Relaxed structures from a DFT study of the 30° Shockley partial in BN (F-43m)

They can include metastable forms and reference structures, such as a clean host or a free molecule. Learned potentials proposed many of the starting structures, and made any amorphous part.

A clean dipole's atoms and cell (144 B and 144 N atoms), relaxed in r2SCAN:
288
Lattice="13.6685 -12.5439 0.6317 12.9525 12.5439 -0.5379 0 0 5.1053" pbc="T T T"
N 7.964 5.997 -0.206
B 18.311 6.528 -0.169
B 10.997 2.337 -0.055
N 10.961 3.904 -0.094
N 15.395 3.914 -0.082
B 12.434 4.426 -0.082
B 16.854 4.447 -0.116
N 12.421 5.991 -0.091
N 16.843 5.997 -0.127
B 9.453 6.514 -0.145
B 13.897 6.512 -0.087
N 9.464 8.09 -0.126
N 13.902 8.074 -0.071
B 10.958 8.601 -0.075
B 15.379 8.594 -0.081
B 14.038 0.26 0.038
N 13.976 1.825 -0.022
B 15.426 2.355 -0.046
N 10.99 10.172 -0.021
N 15.4 10.154 -0.045
B 12.49 10.695 0.003
B 17.093 -1.815 0.146
N 8.21 -0.305 0.112
N 12.593 -0.267 0.059
B 9.629 0.236 0.051
B 8.255 -1.865 0.195
N 18.657 -4.423 0.279
B 6.831 -3.961 0.309
B 20.147 -3.894 0.339
N 6.826 -2.437 0.299
N 20.151 -2.293 0.317
N 5.357 -4.478 0.373
B 3.924 -1.869 0.469
B 21.683 -1.813 0.549
N 3.973 -0.298 0.547
B 2.563 0.249 0.619
N 26.23 -0.269 0.716
N 21.799 -0.228 0.766
B 24.797 0.272 0.758
N 2.678 1.83 0.751
B 4.202 2.33 0.813
N 4.226 3.909 0.876
B 21.987 2.424 0.957
N 21.998 3.961 0.976
B 5.725 4.41 0.974
B 7.218 6.525 1.036
N 7.274 1.772 1.127
N 20.529 1.931 1.056
N 8.724 3.894 1.123
N 17.597 3.93 1.15
B 19.052 4.478 1.09
N 10.197 5.992 1.15
N 19.05 6.014 1.084
B 20.523 0.449 1.18
N 11.762 1.819 1.248
N 16.178 1.836 1.236
B 8.754 2.317 1.165
B 13.22 2.344 1.24
B 17.618 2.377 1.186
N 13.184 3.907 1.205
B 10.206 4.42 1.159
B 14.649 4.433 1.194
N 14.635 5.991 1.184
B 11.68 6.511 1.181
B 16.105 6.516 1.164
N 11.689 8.079 1.2
N 16.105 8.067 1.175
B 13.174 8.598 1.217
N 10.394 -0.278 1.346
N 14.799 -0.261 1.331
N 19.202 -0.222 1.3
B 7.403 0.203 1.349
B 11.833 0.252 1.317
B 16.24 0.273 1.303
N 13.203 10.164 1.261
B 14.69 10.689 1.261
N 11.923 -10.694 1.391
B 13.409 -10.173 1.387
N 13.444 -8.607 1.432
B 14.931 -8.09 1.447
B 13.44 -3.915 1.442
N 13.407 -2.352 1.407
B 10.447 -1.841 1.414
B 14.865 -1.826 1.396
B 10.516 -8.069 1.477
N 10.517 -6.518 1.487
N 14.941 -6.521 1.466
B 11.987 -5.997 1.465
B 16.425 -6.005 1.495
N 11.974 -4.438 1.455
N 16.417 -4.432 1.484
B 9.025 -3.933 1.501
B 17.898 -3.907 1.517
N 9.004 -2.38 1.466
N 17.87 -2.332 1.473
B 19.344 -1.79 1.488
N 19.402 -6.542 1.605
B 7.571 -6.011 1.568
N 7.568 -4.476 1.563
B 6.086 -1.904 1.607
N 6.09 -0.419 1.597
N 20.895 -4.426 1.661
B 4.623 -3.957 1.678
N 4.628 -2.419 1.701
B 22.394 -3.927 1.768
N 22.423 -2.351 1.829
B 23.942 -1.842 1.897
N 1.798 -0.277 1.874
B 4.788 0.216 1.867
B 0.368 0.262 1.919
N 24.035 -0.259 2.011
B 22.622 0.297 2.079
N 4.939 1.794 2.099
N 22.693 1.868 2.189
B 6.476 2.281 2.299
N 6.475 3.877 2.299
N 19.789 3.973 2.344
B 21.264 4.483 2.281
N 7.964 5.997 2.346
B 19.788 2.451 2.36
B 7.966 4.41 2.361
B 16.854 4.446 2.437
N 16.843 5.997 2.426
B 9.453 6.514 2.408
B 18.312 6.528 2.383
N 9.463 8.091 2.427
B 18.42 0.301 2.544
N 9.534 1.806 2.49
N 13.976 1.825 2.531
N 18.365 1.863 2.459
B 10.997 2.337 2.498
B 15.426 2.355 2.507
N 10.961 3.904 2.459
N 15.395 3.914 2.47
B 12.434 4.426 2.471
N 12.421 5.991 2.462
B 13.897 6.512 2.466
N 13.902 8.074 2.482
B 10.957 8.602 2.478
B 15.379 8.594 2.472
N 10.989 10.172 2.532
N 15.4 10.154 2.507
N 14.124 -10.702 2.647
N 12.593 -0.267 2.611
N 17 -0.246 2.604
B 9.629 0.236 2.603
B 14.038 0.26 2.59
B 12.49 10.695 2.557
B 11.213 -10.159 2.694
B 15.625 -10.184 2.667
N 11.24 -8.599 2.732
N 15.661 -8.614 2.722
B 12.718 -8.081 2.72
N 12.724 -6.519 2.736
B 14.201 -6 2.737
N 14.19 -4.435 2.729
B 11.229 -3.919 2.731
B 15.663 -3.914 2.738
N 11.199 -2.36 2.696
N 15.629 -2.346 2.699
B 8.255 -1.865 2.748
B 12.65 -1.831 2.669
B 17.092 -1.817 2.7
N 8.21 -0.305 2.664
B 17.157 -8.107 2.77
N 8.31 -6.525 2.822
N 17.168 -6.528 2.789
B 9.779 -5.998 2.778
B 18.657 -6.012 2.846
N 9.768 -4.448 2.767
N 18.657 -4.423 2.832
N 5.357 -4.479 2.926
B 6.831 -3.961 2.862
B 20.147 -3.894 2.892
N 6.826 -2.437 2.851
N 20.153 -2.292 2.868
B 3.924 -1.869 3.022
B 21.692 -1.818 3.1
N 3.973 -0.298 3.1
B 2.563 0.249 3.171
N 26.228 -0.269 3.27
N 21.833 -0.235 3.32
B 24.795 0.273 3.313
N 2.678 1.83 3.304
B 20.519 0.45 3.448
B 4.202 2.33 3.365
N 4.226 3.909 3.429
B 21.989 2.425 3.509
N 21.999 3.962 3.528
B 5.725 4.41 3.527
N 20.536 1.93 3.601
B 19.052 4.479 3.645
N 19.05 6.014 3.638
B 7.218 6.525 3.588
N 7.274 1.772 3.679
B 8.754 2.317 3.718
B 17.617 2.378 3.739
N 8.724 3.894 3.676
N 17.597 3.931 3.703
B 10.206 4.42 3.712
B 14.649 4.433 3.747
N 10.197 5.992 3.702
N 14.635 5.991 3.737
B 11.68 6.511 3.733
B 16.105 6.516 3.717
N 16.105 8.067 3.728
N 11.762 1.819 3.8
N 16.177 1.836 3.79
B 13.22 2.344 3.793
N 13.184 3.907 3.757
N 11.689 8.079 3.753
B 13.175 8.598 3.77
N 13.203 10.164 3.813
B 14.691 10.689 3.813
N 11.922 -10.694 3.944
B 13.409 -10.173 3.94
B 14.864 -1.827 3.949
N 10.394 -0.278 3.899
N 14.797 -0.261 3.885
N 19.234 -0.216 3.854
B 7.403 0.203 3.902
B 11.833 0.252 3.87
B 16.238 0.273 3.858
N 13.444 -8.607 3.984
B 10.516 -8.069 4.029
B 14.931 -8.09 3.999
N 10.517 -6.518 4.04
N 14.941 -6.521 4.019
B 11.987 -5.997 4.017
B 16.425 -6.005 4.047
N 11.974 -4.438 4.008
N 16.418 -4.431 4.037
B 13.44 -3.915 3.995
N 9.004 -2.38 4.019
N 13.406 -2.352 3.96
N 17.873 -2.328 4.025
B 10.447 -1.841 3.966
B 19.353 -1.783 4.041
B 7.571 -6.011 4.121
N 7.568 -4.476 4.116
B 9.025 -3.933 4.054
B 17.899 -3.905 4.07
N 6.09 -0.419 4.15
N 19.402 -6.542 4.157
N 20.895 -4.426 4.214
B 4.623 -3.958 4.231
B 6.086 -1.904 4.16
B 22.394 -3.927 4.322
N 4.628 -2.419 4.254
N 22.422 -2.35 4.384
N 1.799 -0.277 4.426
B 4.788 0.216 4.42
B 23.94 -1.84 4.452
B 0.369 0.262 4.471
N 24.027 -0.257 4.569
B 22.602 0.302 4.639
N 4.939 1.794 4.652
N 22.688 1.869 4.743
B 21.263 4.48 4.834
B 6.476 2.281 4.851
B 19.792 2.431 4.909
N 6.475 3.877 4.851
N 19.791 3.964 4.896
B 7.966 4.41 4.914
N 9.534 1.806 5.043
N 18.369 1.86 5.01
B 18.438 0.304 5.09
N 14.124 -10.702 5.199
B 11.212 -10.16 5.248
B 15.625 -10.184 5.22
N 11.198 -2.36 5.249
B 12.65 -1.831 5.222
N 17.006 -0.245 5.152
N 11.239 -8.6 5.284
N 15.661 -8.614 5.274
B 12.717 -8.082 5.273
B 17.157 -8.107 5.323
N 12.724 -6.519 5.288
N 17.168 -6.528 5.342
B 9.779 -5.999 5.331
B 14.201 -6 5.29
N 9.768 -4.449 5.32
N 14.19 -4.435 5.281
B 11.229 -3.919 5.284
B 15.663 -3.913 5.29
N 15.629 -2.345 5.251
N 8.31 -6.526 5.375
B 18.656 -6.012 5.399

A clean dipole's atoms and cell (142 B and 142 N atoms), relaxed in r2SCAN:
284
Lattice="13.6753 -12.5089 0.6887 12.86 12.5089 -0.7049 0 0 5.1053" pbc="T T T"
N 6.988 5.973 -0.337
B 8.474 6.493 -0.272
B 17.316 6.51 -0.268
N 8.49 8.061 -0.259
N 17.319 8.069 -0.26
N 9.957 3.858 -0.204
N 14.403 3.901 -0.17
B 11.443 4.399 -0.185
B 15.869 4.427 -0.205
N 11.434 5.961 -0.204
N 15.852 5.988 -0.226
B 12.913 6.49 -0.197
N 12.925 8.054 -0.191
B 9.978 8.577 -0.21
B 14.399 8.579 -0.196
N 14.434 10.143 -0.168
N 12.982 1.813 -0.093
B 14.447 2.341 -0.117
B 11.506 10.665 -0.144
N 11.601 -0.274 0.021
N 16.024 -0.247 0.023
B 8.617 0.17 0.025
B 13.064 0.256 -0.008
B 17.521 0.303 -0.007
B 11.699 -1.833 0.108
B 16.136 -1.799 0.112
N 10.251 -2.358 0.165
N 8.831 -4.422 0.279
B 19.186 -3.859 0.276
N 19.189 -2.272 0.255
B 7.36 -1.831 0.326
B 5.921 -3.934 0.399
N 5.932 -2.373 0.421
N 23.691 -2.37 0.518
B 3.047 -1.842 0.527
B 20.717 -1.775 0.451
N 3.137 -0.269 0.592
N 20.922 -0.259 0.606
N 25.255 -0.268 0.605
B 6.114 0.184 0.586
B 1.673 0.266 0.626
B 23.793 0.266 0.632
N 23.869 1.841 0.723
B 3.23 2.358 0.725
N 6.226 1.749 0.786
B 20.966 2.375 0.843
B 4.748 4.424 0.824
N 20.988 3.952 0.864
N 19.531 1.981 0.959
B 7.721 2.267 0.99
N 7.725 3.847 0.985
B 9.211 4.385 1.04
B 18.061 4.448 0.994
N 9.213 5.956 1.027
N 18.048 6.006 0.987
B 16.592 8.581 1.04
B 16.645 2.356 1.119
N 12.188 3.884 1.109
N 16.603 3.92 1.065
B 13.663 4.414 1.1
N 13.649 5.975 1.079
B 10.696 6.484 1.061
B 15.119 6.5 1.061
N 10.713 8.049 1.071
N 15.126 8.062 1.066
B 12.194 8.574 1.09
N 12.232 10.138 1.121
B 13.713 10.668 1.127
N 10.754 1.79 1.163
N 15.189 1.829 1.173
B 12.232 2.328 1.16
N 9.373 -0.307 1.324
N 13.816 -0.261 1.293
N 18.167 -0.236 1.305
B 10.848 0.241 1.272
B 15.278 0.269 1.268
N 15.418 -10.671 1.39
B 12.476 -10.147 1.416
B 13.983 -8.061 1.448
B 12.494 -3.905 1.442
N 12.448 -2.346 1.396
N 16.904 -2.316 1.43
B 9.51 -1.851 1.442
B 13.908 -1.82 1.37
B 18.421 -1.735 1.448
N 12.511 -8.583 1.453
N 16.937 -8.591 1.462
B 9.584 -8.058 1.522
N 9.584 -6.495 1.535
N 13.993 -6.498 1.46
N 18.438 -6.511 1.531
B 11.048 -5.986 1.493
B 15.47 -5.972 1.466
N 11.03 -4.427 1.479
N 15.46 -4.41 1.453
B 16.944 -3.876 1.471
B 6.652 -5.995 1.638
B 19.92 -5.989 1.595
N 6.646 -4.44 1.645
N 19.93 -4.409 1.594
B 8.093 -3.921 1.58
N 8.068 -2.335 1.568
B 21.425 -3.905 1.689
N 21.456 -2.347 1.737
B 5.222 -1.86 1.743
N 3.761 -2.368 1.774
B 22.961 -1.833 1.799
N 5.359 -0.303 1.834
N 0.927 -0.265 1.887
N 23.055 -0.263 1.884
B 3.884 0.258 1.887
B 21.551 0.295 1.917
B 26.001 0.263 1.898
N 3.969 1.821 1.996
B 23.142 2.364 2.029
N 21.687 1.858 2.067
B 5.473 2.309 2.056
N 5.492 3.879 2.117
N 18.791 3.958 2.246
B 6.979 4.395 2.214
B 20.252 4.455 2.174
N 6.988 5.973 2.216
B 18.819 2.357 2.266
N 9.957 3.858 2.349
B 15.869 4.427 2.347
N 11.434 5.961 2.349
N 15.852 5.988 2.327
B 8.474 6.493 2.28
B 17.316 6.51 2.285
N 8.49 8.061 2.294
N 17.319 8.069 2.292
B 9.978 8.577 2.343
N 8.486 1.721 2.369
N 17.376 1.853 2.398
B 9.992 2.296 2.397
B 14.447 2.341 2.436
N 14.403 3.901 2.383
B 11.443 4.399 2.367
B 12.913 6.49 2.355
N 12.925 8.054 2.361
B 14.399 8.579 2.356
N 14.434 10.143 2.385
B 11.506 10.665 2.409
B 13.064 0.256 2.544
B 17.521 0.303 2.546
N 12.982 1.813 2.46
N 11.601 -0.274 2.574
N 16.024 -0.247 2.576
B 8.617 0.17 2.578
N 13.207 -10.671 2.674
B 14.684 -10.144 2.678
N 14.718 -8.582 2.717
B 11.778 -8.064 2.746
B 16.198 -8.061 2.736
B 13.253 -5.981 2.738
N 13.238 -4.42 2.723
B 14.71 -3.894 2.713
N 10.251 -2.358 2.717
N 14.663 -2.336 2.669
B 11.699 -1.833 2.661
B 16.136 -1.799 2.665
N 10.314 -8.577 2.772
N 11.784 -6.501 2.757
N 16.212 -6.496 2.752
B 8.847 -5.987 2.834
B 17.696 -5.972 2.786
N 8.831 -4.422 2.832
N 17.697 -4.399 2.778
B 10.293 -3.915 2.763
B 19.186 -3.858 2.829
N 19.189 -2.272 2.807
N 7.387 -6.497 2.887
B 7.36 -1.831 2.878
B 5.921 -3.934 2.951
N 5.932 -2.373 2.973
B 20.717 -1.775 3.004
N 23.692 -2.37 3.071
B 3.047 -1.842 3.08
N 3.137 -0.269 3.145
B 6.114 0.184 3.139
N 20.922 -0.259 3.159
N 25.255 -0.268 3.158
B 1.673 0.266 3.179
B 23.793 0.266 3.185
N 6.226 1.749 3.339
N 23.869 1.841 3.276
B 3.23 2.358 3.278
B 20.966 2.375 3.396
N 20.988 3.952 3.416
B 4.748 4.424 3.377
N 19.531 1.981 3.512
B 7.721 2.267 3.542
N 7.725 3.847 3.537
B 18.061 4.448 3.547
N 18.048 6.006 3.539
N 16.603 3.92 3.617
B 9.211 4.385 3.592
N 9.213 5.956 3.58
N 13.649 5.975 3.632
B 10.696 6.484 3.614
B 15.119 6.5 3.613
N 10.713 8.049 3.624
N 15.126 8.062 3.618
B 12.194 8.574 3.643
B 16.592 8.581 3.593
N 10.754 1.79 3.716
N 15.189 1.829 3.726
B 12.232 2.328 3.712
B 16.645 2.356 3.672
N 12.188 3.884 3.662
B 13.663 4.414 3.653
N 12.232 10.138 3.674
B 13.713 10.668 3.68
N 13.817 -0.261 3.846
B 10.848 0.241 3.825
B 15.278 0.269 3.821
N 15.418 -10.671 3.943
N 12.448 -2.346 3.949
B 13.908 -1.82 3.923
N 9.373 -0.307 3.877
N 18.167 -0.236 3.857
B 12.476 -10.147 3.969
N 12.511 -8.583 4.005
N 16.937 -8.591 4.015
B 13.983 -8.061 4.001
N 13.993 -6.498 4.013
B 11.048 -5.986 4.045
B 15.47 -5.972 4.019
N 11.03 -4.427 4.031
N 15.46 -4.41 4.006
B 12.494 -3.905 3.995
B 16.944 -3.876 4.024
N 16.904 -2.316 3.982
B 9.51 -1.851 3.995
B 18.421 -1.735 4.001
B 9.584 -8.058 4.075
N 9.584 -6.495 4.087
N 18.438 -6.511 4.084
B 19.92 -5.989 4.148
N 19.93 -4.409 4.147
B 8.093 -3.921 4.133
N 8.068 -2.335 4.12
B 6.652 -5.995 4.19
N 6.646 -4.44 4.198
B 21.425 -3.905 4.242
N 3.761 -2.368 4.327
N 21.456 -2.347 4.289
B 5.222 -1.86 4.296
B 22.961 -1.833 4.352
N 0.927 -0.265 4.44
N 5.359 -0.303 4.386
N 23.055 -0.263 4.436
B 3.884 0.258 4.44
B 21.551 0.295 4.47
B 26.001 0.263 4.451
N 3.969 1.821 4.548
N 21.687 1.858 4.619
B 5.473 2.309 4.609
B 23.142 2.364 4.582
N 5.492 3.879 4.669
B 20.252 4.455 4.727
B 18.819 2.357 4.819
N 18.791 3.958 4.798
B 6.979 4.395 4.767
N 8.486 1.721 4.922
B 9.992 2.296 4.95
N 17.376 1.853 4.951
N 13.207 -10.671 5.227
B 14.684 -10.144 5.231
N 14.663 -2.336 5.222
N 10.314 -8.577 5.324
N 14.718 -8.582 5.27
B 11.778 -8.064 5.298
B 16.198 -8.061 5.289
N 11.784 -6.501 5.309
N 16.212 -6.496 5.304
B 13.253 -5.981 5.29
B 17.696 -5.972 5.339
N 13.238 -4.42 5.276
N 17.697 -4.399 5.33
B 10.293 -3.915 5.316
B 14.71 -3.894 5.266
N 7.387 -6.497 5.439
B 8.847 -5.987 5.386

The stacking fault alone (6 B and 6 N atoms), relaxed in r2SCAN:
12
Lattice="2.2107 0 1.2763 -0.7369 12.5432 -1.2763 0 0 2.5527" pbc="T T T"
B 1.105 4.447 0.638
N 1.105 6.011 0.638
B -0.369 8.616 0.638
N -0.369 10.179 0.638
B 1.105 10.704 0.638
N 1.105 12.28 0.638
B 0.368 0.265 1.914
N 0.368 1.84 1.914
B 1.842 2.364 1.915
N 1.842 3.926 1.915
B 0.368 6.532 1.915
N 0.368 8.096 1.915

A clean dipole's atoms and cell (144 B and 144 N atoms), relaxed in r2SCAN:
288
Lattice="13.7296 -12.5468 0.7432 12.8887 12.5468 -0.6486 0 0 5.1053" pbc="T T T"
N 7.002 5.999 -0.308
N 9.996 3.886 -0.164
N 11.463 5.987 -0.153
N 15.89 6.007 -0.16
B 8.491 6.509 -0.232
B 17.358 6.538 -0.194
N 8.504 8.089 -0.213
N 17.355 8.082 -0.186
B 9.997 8.6 -0.155
B 14.483 2.357 -0.07
N 14.445 3.918 -0.117
B 11.474 4.417 -0.139
B 15.903 4.453 -0.145
B 12.941 6.514 -0.141
N 12.947 8.08 -0.13
B 14.427 8.606 -0.13
N 14.45 10.17 -0.1
B 11.527 10.697 -0.078
B 13.119 0.256 0.041
N 13.036 1.822 -0.046
N 11.687 -0.279 0.079
B 8.693 0.202 0.079
N 10.314 -2.384 0.214
B 11.754 -1.843 0.16
B 16.184 -1.81 0.159
N 8.887 -4.48 0.313
B 10.343 -3.938 0.255
N 19.245 -2.289 0.329
N 7.383 -0.419 0.334
B 5.938 -3.952 0.424
B 19.245 -3.888 0.353
N 5.935 -2.415 0.443
B 7.391 -1.904 0.351
B 3.042 -1.848 0.541
N 23.757 -2.375 0.636
B 20.775 -1.813 0.563
N 3.091 -0.271 0.601
B 6.077 0.218 0.592
B 1.654 0.264 0.637
N 25.319 -0.269 0.731
B 3.229 2.364 0.739
N 20.883 -0.229 0.773
B 23.878 0.269 0.764
N 6.217 1.797 0.813
N 23.941 1.845 0.841
B 4.757 4.442 0.842
B 21.05 2.423 0.945
N 19.595 1.932 1.042
B 7.752 2.279 1.014
N 7.746 3.874 1.014
N 21.053 3.959 0.96
N 16.649 3.937 1.124
B 9.237 4.401 1.077
B 18.104 4.483 1.069
N 9.234 5.982 1.069
N 13.681 5.997 1.137
N 18.096 6.021 1.063
B 10.72 6.505 1.111
B 15.152 6.525 1.125
N 10.73 8.078 1.126
N 15.154 8.084 1.133
B 16.628 8.608 1.113
B 19.6 0.451 1.176
N 10.812 1.803 1.208
N 15.241 1.84 1.218
B 12.269 2.338 1.205
B 16.679 2.382 1.168
N 12.229 3.904 1.157
B 13.695 4.434 1.153
B 12.217 8.6 1.151
N 12.245 10.169 1.187
B 13.734 10.699 1.194
N 13.884 -0.262 1.338
N 18.283 -0.218 1.3
B 10.919 0.234 1.332
B 15.318 0.276 1.301
N 12.512 -2.361 1.448
B 13.961 -1.827 1.42
N 9.504 -0.309 1.399
N 15.458 -10.703 1.456
B 12.531 -10.176 1.477
N 12.561 -8.612 1.509
N 16.991 -8.611 1.529
B 14.04 -8.087 1.507
N 14.049 -6.521 1.518
B 11.101 -6.009 1.54
B 15.528 -5.995 1.528
N 11.088 -4.454 1.526
N 15.519 -4.426 1.513
B 12.548 -3.922 1.494
B 16.996 -3.898 1.535
N 16.963 -2.325 1.486
B 9.561 -1.868 1.491
B 18.434 -1.785 1.496
B 9.635 -8.08 1.567
N 9.634 -6.536 1.575
N 18.498 -6.522 1.604
B 8.148 -3.962 1.61
N 8.135 -2.438 1.596
B 6.681 -6.011 1.666
B 19.986 -6.014 1.676
N 6.675 -4.475 1.672
N 19.995 -4.423 1.676
B 21.494 -3.929 1.789
N 3.754 -2.382 1.789
N 21.519 -2.352 1.847
B 5.228 -1.864 1.762
N 5.266 -0.293 1.831
B 23.036 -1.845 1.918
N 0.899 -0.268 1.899
B 3.851 0.254 1.894
N 23.12 -0.261 2.021
B 26.073 0.264 2.022
N 3.954 1.835 2.011
B 21.701 0.295 2.081
B 5.476 2.333 2.076
B 23.229 2.38 2.143
N 5.495 3.912 2.136
N 21.759 1.866 2.178
B 6.995 4.409 2.241
N 7.002 5.999 2.245
B 18.851 2.454 2.345
N 18.842 3.976 2.325
B 20.317 4.483 2.265
B 8.491 6.509 2.321
N 8.503 8.089 2.34
N 8.554 1.768 2.399
N 17.431 1.868 2.444
B 10.03 2.313 2.434
N 9.996 3.886 2.389
N 14.445 3.918 2.436
B 11.474 4.417 2.413
B 15.904 4.452 2.407
N 11.463 5.987 2.399
N 15.89 6.007 2.392
B 12.941 6.514 2.412
B 17.358 6.537 2.359
N 12.947 8.08 2.422
N 17.355 8.082 2.367
B 9.997 8.6 2.398
B 14.427 8.606 2.422
B 17.497 0.306 2.54
N 13.036 1.822 2.507
B 14.484 2.357 2.483
N 14.45 10.17 2.452
B 11.526 10.697 2.475
N 11.687 -0.279 2.631
N 16.081 -0.242 2.605
B 8.693 0.202 2.631
B 13.119 0.256 2.593
N 13.248 -10.704 2.738
B 14.737 -10.177 2.742
N 14.726 -2.345 2.723
B 11.754 -1.843 2.713
B 16.183 -1.811 2.713
N 10.36 -8.61 2.821
N 14.77 -8.609 2.779
B 11.834 -8.088 2.799
B 16.258 -8.088 2.802
N 11.838 -6.529 2.807
N 16.27 -6.514 2.816
B 13.31 -6.002 2.793
N 13.297 -4.439 2.777
N 17.756 -4.412 2.845
B 10.343 -3.938 2.808
B 14.764 -3.911 2.77
N 10.314 -2.383 2.766
N 7.422 -6.529 2.918
B 8.896 -6.016 2.871
B 17.756 -5.995 2.856
N 8.887 -4.48 2.866
B 19.245 -3.888 2.905
N 19.247 -2.288 2.881
B 7.391 -1.904 2.904
N 7.383 -0.419 2.887
B 5.938 -3.952 2.977
N 5.935 -2.415 2.996
B 3.042 -1.848 3.093
B 20.784 -1.818 3.114
B 6.076 0.218 3.145
N 23.756 -2.374 3.189
N 3.091 -0.271 3.153
B 1.654 0.264 3.189
N 25.317 -0.269 3.285
N 20.915 -0.235 3.327
B 23.876 0.269 3.319
B 3.229 2.364 3.291
B 19.596 0.452 3.445
N 6.217 1.797 3.366
N 23.94 1.845 3.394
B 4.757 4.442 3.395
B 21.053 2.424 3.497
N 21.054 3.959 3.511
N 19.602 1.932 3.587
B 7.752 2.279 3.567
N 7.746 3.874 3.567
B 9.237 4.401 3.63
B 18.103 4.483 3.624
N 9.234 5.982 3.622
N 18.096 6.021 3.617
B 16.678 2.383 3.721
N 12.229 3.904 3.709
N 16.649 3.937 3.678
B 13.695 4.434 3.706
N 13.681 5.997 3.69
B 10.72 6.505 3.664
B 15.152 6.525 3.678
N 10.73 8.077 3.679
N 15.154 8.084 3.686
B 12.217 8.6 3.703
B 16.628 8.608 3.665
N 12.245 10.169 3.739
B 13.734 10.699 3.747
N 10.812 1.803 3.76
N 15.241 1.84 3.772
B 12.27 2.338 3.757
N 13.883 -0.262 3.892
N 18.315 -0.212 3.854
B 10.919 0.234 3.885
B 15.316 0.276 3.856
N 15.458 -10.703 4.009
B 12.531 -10.176 4.03
B 12.548 -3.922 4.047
N 12.511 -2.361 4.001
N 16.967 -2.322 4.038
B 9.561 -1.868 4.044
B 13.96 -1.827 3.973
B 18.443 -1.778 4.05
N 9.504 -0.309 3.951
N 12.56 -8.612 4.062
N 16.991 -8.611 4.082
B 9.635 -8.08 4.12
B 14.04 -8.087 4.06
N 9.634 -6.535 4.128
N 14.049 -6.52 4.07
B 11.101 -6.009 4.093
B 15.528 -5.995 4.081
N 11.088 -4.454 4.078
N 15.52 -4.425 4.066
B 16.998 -3.896 4.087
N 8.135 -2.438 4.149
N 18.498 -6.522 4.156
B 6.681 -6.011 4.219
B 19.986 -6.014 4.229
N 6.675 -4.475 4.225
N 19.995 -4.423 4.229
B 8.148 -3.962 4.163
B 21.494 -3.929 4.343
N 3.754 -2.382 4.341
B 5.228 -1.864 4.315
N 21.517 -2.351 4.402
N 5.266 -0.293 4.383
B 3.851 0.254 4.447
B 23.034 -1.843 4.473
N 0.899 -0.268 4.451
N 23.112 -0.26 4.579
B 21.681 0.3 4.641
B 26.074 0.264 4.575
N 3.954 1.835 4.564
B 5.476 2.333 4.629
N 21.755 1.867 4.733
B 23.227 2.379 4.696
N 5.495 3.912 4.689
B 6.995 4.409 4.794
B 20.316 4.48 4.818
B 18.855 2.434 4.895
N 18.845 3.967 4.877
N 8.554 1.768 4.952
N 17.434 1.865 4.995
B 10.03 2.313 4.987
B 17.514 0.309 5.086
N 16.088 -0.241 5.153
N 13.249 -10.704 5.29
B 14.737 -10.176 5.295
N 14.77 -8.608 5.331
B 13.31 -6.002 5.346
N 13.297 -4.439 5.33
B 14.765 -3.91 5.323
N 14.727 -2.344 5.275
N 10.36 -8.611 5.374
B 11.833 -8.089 5.352
B 16.258 -8.088 5.354
N 11.838 -6.529 5.36
N 16.27 -6.514 5.369
B 8.896 -6.017 5.423
B 17.756 -5.995 5.408
N 17.755 -4.412 5.398
N 7.422 -6.53 5.471
